Relaxed crystal structures

AuSn5Se4 (I4/mmm), relaxed in r2SCAN+rVV10:
{"group": "I4/mmm", "cell": {"a": 4.171, "c": 29.447}, "sites": [["Au", "2a", 0, 0, 0], ["Sn", "2b", 0, 0, 0.5], ["Sn", "4e", 0, 0, 0.0952], ["Sn", "4e", 0, 0, 0.2999], ["Se", "4e", 0, 0, 0.196], ["Se", "4e", 0, 0, 0.3983]]}

AgSn2Te3 (Immm), relaxed in r2SCAN+rVV10:
{"group": "Immm", "cell": {"a": 4.335, "b": 6.122, "c": 12.939}, "sites": [["Ag", "2a", 0, 0, 0], ["Sn", "4i", 0, 0, 0.3298], ["Te", "2d", 0.5, 0, 0.5], ["Te", "4j", 0.5, 0, 0.1602]]}

Sn5Se6 (R-3m), relaxed in r2SCAN+rVV10:
{"group": "R-3m", "cell": {"a": 4.095, "c": 60.338}, "sites": [["Sn", "3a", 0, 0, 0], ["Sn", "6c", 0, 0, 0.274], ["Sn", "6c", 0, 0, 0.4536], ["Se", "6c", 0, 0, 0.3615], ["Se", "6c", 0, 0, 0.0853], ["Se", "6c", 0, 0, 0.1894]]}

AgSn2Te3 (P-3m1), relaxed in r2SCAN+rVV10:
{"group": "P-3m1", "cell": {"a": 4.32, "c": 10.625}, "sites": [["Ag", "1a", 0, 0, 0], ["Sn", "2d", "1/3", "2/3", 0.6785], ["Te", "2d", "1/3", "2/3", 0.1532], ["Te", "1b", 0, 0, 0.5]]}

AuSn5Se4 (I4/m), relaxed in r2SCAN+rVV10:
{"group": "I4/m", "cell": {"a": 9.295, "c": 5.851}, "sites": [["Au", "2a", 0, 0, 0], ["Sn", "2b", 0, 0, 0.5], ["Sn", "8h", 0.2863, 0.0946, 0], ["Se", "8h", 0.193, 0.41, 0]]}
